Relaxed surfaces of Er6SiPd2 (P-62m)

Miller indices refer to the conventional cell with roughly a = 7.8 Å, c = 4.2 Å. A slab's termination, or an adsorbate's site, needn't be the most stable one. Unless it was free, the lattice is the bulk crystal's, which may come from another functional.

A (10-10) slab (12 Er, 4 Pd and 2 Si atoms), relaxed in r2SCAN+rVV10 with the first 6 atoms held:
18
Lattice="4.2335 0 0 0 7.6386 0 0 0 27.1672" pbc="T T F"
Er 2.117 2.811 12.022
Pd 2.117 0 12.481
Er 0 5.341 12.912
Er 0 1.522 14.255
Pd 2.117 3.819 14.686
Er 2.117 6.63 15.145
Er 0 5.954 7.8
Er 2.117 2.892 8.368
Pd 2.117 0.093 8.488
Si 0 3.775 10.152
Er 2.117 5.739 10.337
Er 0 0.769 10.371
Er 2.117 1.92 16.83
Er 0 4.588 16.796
Si 0 7.594 17.016
Pd 2.117 3.912 18.679
Er 2.117 6.711 18.799
Er 0 2.135 19.368

A (11-20) slab (18 Er, 6 Pd and 3 Si atoms), relaxed in r2SCAN+rVV10 with the first 9 atoms held:
27
Lattice="4.2335 0 0 0 13.2304 0 0 0 25.9435" pbc="T T F"
Er 2.117 6.615 11.459
Er 0 3.979 11.954
Er 0 9.251 11.954
Er 0 0 12.7
Pd 2.117 2.205 13.476
Si 0 6.615 13.476
Pd 2.117 11.025 13.476
Er 2.117 4.869 14.484
Er 2.117 8.362 14.484
Er 2.117 0 7.623
Er 0 2.984 8.392
Er 0 10.247 8.392
Er 0 6.615 8.879
Pd 2.117 4.528 9.538
Pd 2.117 8.702 9.538
Si 0 0 9.574
Er 2.117 1.731 10.623
Er 2.117 11.5 10.623
Er 2.117 0 15.389
Er 0 2.662 15.854
Er 0 10.568 15.854
Er 0 6.615 16.726
Pd 2.117 4.294 17.078
Pd 2.117 8.937 17.078
Si 0 0 17.488
Er 2.117 1.797 18.394
Er 2.117 11.434 18.394

A (0001) slab (18 Er, 6 Pd and 3 Si atoms), relaxed in r2SCAN+rVV10 with the first 9 atoms held:
27
Lattice="7.6386 0 0 -3.8193 6.6152 0 0 0 25.8637" pbc="T T F"
Er 5.622 0 11.873
Er 1.008 1.746 11.873
Pd 3.819 2.205 11.873
Pd 0 4.41 11.873
Er -2.811 4.869 11.873
Si 0 0 13.99
Er 3.044 0 13.99
Er -1.522 2.636 13.99
Er 2.297 3.979 13.99
Er 5.494 0 7.474
Er 1.072 1.857 7.474
Er -2.747 4.758 7.474
Pd 3.819 2.205 8.18
Pd 0 4.41 8.18
Si 0 0 9.577
Er 3.003 0 9.78
Er -1.502 2.601 9.78
Er 2.318 4.014 9.78
Er 5.578 0 16.096
Er 1.03 1.784 16.096
Er -2.789 4.831 16.096
Pd 3.819 2.205 16.64
Pd 0 4.41 16.64
Si 0 0 18.224
Er 2.91 0 18.218
Er -1.455 2.52 18.218
Er 2.365 4.095 18.218

A (11-21) slab (24 Er, 8 Pd and 4 Si atoms), relaxed in r2SCAN+rVV10 with the first 18 atoms held:
36
Lattice="8.7333 0 0 -1.2884 8.6377 0 0 0 25.2053" pbc="T T F"
Pd 6.419 0.692 10.476
Pd -0.262 6.451 10.476
Er 6.767 3.813 10.764
Er 2.773 7.255 10.764
Er 3.96 1.92 11.224
Er 1.314 4.2 11.224
Er 0.721 0.837 11.318
Er 6.012 6.976 11.814
Si 4.104 4.762 11.894
Pd 3.078 0.194 13.312
Pd -0.262 3.073 13.312
Er 6.114 0.998 13.6
Er 0.086 6.194 13.6
Er 6.012 4.301 14.06
Er 3.367 6.581 14.06
Er 2.773 3.218 14.154
Er 0.62 0.719 14.65
Si 6.157 7.143 14.73
Pd 6.537 4.054 8.062
Pd 3.045 7.063 8.062
Er 4.819 1.235 8.193
Er 0.51 4.948 8.193
Er 8.113 1.792 8.348
Er 0.575 8.289 8.348
Er 6.097 7.073 8.498
Si 2.08 2.413 9.016
Er 3.926 4.554 8.992
Pd 4.984 2.562 16.103
Pd 1.799 5.307 16.103
Er 3.408 0.126 16.196
Er -0.378 3.389 16.196
Er 4.816 5.588 16.806
Er 6.769 0.391 16.939
Er -0.612 6.753 16.939
Si 0.833 0.967 17.49
Er 2.651 3.076 17.633

A (21-30) slab (30 Er, 10 Pd and 5 Si atoms), relaxed in r2SCAN+rVV10 with the first 18 atoms held:
45
Lattice="4.2335 0 0 0 20.2098 0 0 0 27.5977" pbc="T T F"
Er 0 0.575 11.625
Er 0 16.736 11.644
Er 2.117 14.054 11.657
Er 2.117 9.123 11.797
Pd 2.117 2.887 11.97
Er 2.117 5.693 12.457
Er 0 11.559 12.641
Pd 2.117 18.766 12.803
Si 0 14.436 13.637
Er 0 3.744 14.145
Er 0 7.793 14.126
Er 2.117 1.062 14.157
Er 2.117 16.341 14.297
Pd 2.117 10.105 14.47
Er 2.117 12.911 14.957
Er 0 18.777 15.141
Pd 2.117 5.774 15.304
Si 0 1.444 16.137
Er 0 16.94 7.958
Pd 2.117 4.288 8.535
Si 0 19.867 8.822
Er 2.117 1.583 9.016
Er 2.117 6.934 9.069
Er 0 13.548 9.078
Pd 2.117 15.669 9.267
Er 0 9.924 9.372
Er 2.117 18.503 9.99
Pd 2.117 11.644 10.185
Er 0 4.148 10.343
Si 0 7.228 11.028
Er 2.117 3.297 16.669
Er 0 10.972 16.699
Er 2.117 8.374 16.78
Er 0 14.821 16.751
Pd 2.117 17.111 17.126
Er 0 5.837 17.536
Er 2.117 20.161 17.529
Pd 2.117 12.766 17.707
Er 0 17.641 18.758
Si 0 8.724 18.864
Er 0 2.565 19.136
Pd 2.117 4.521 19.077
Er 2.117 14.891 19.376
Er 2.117 10.647 19.467
Er 2.117 7.122 20.034
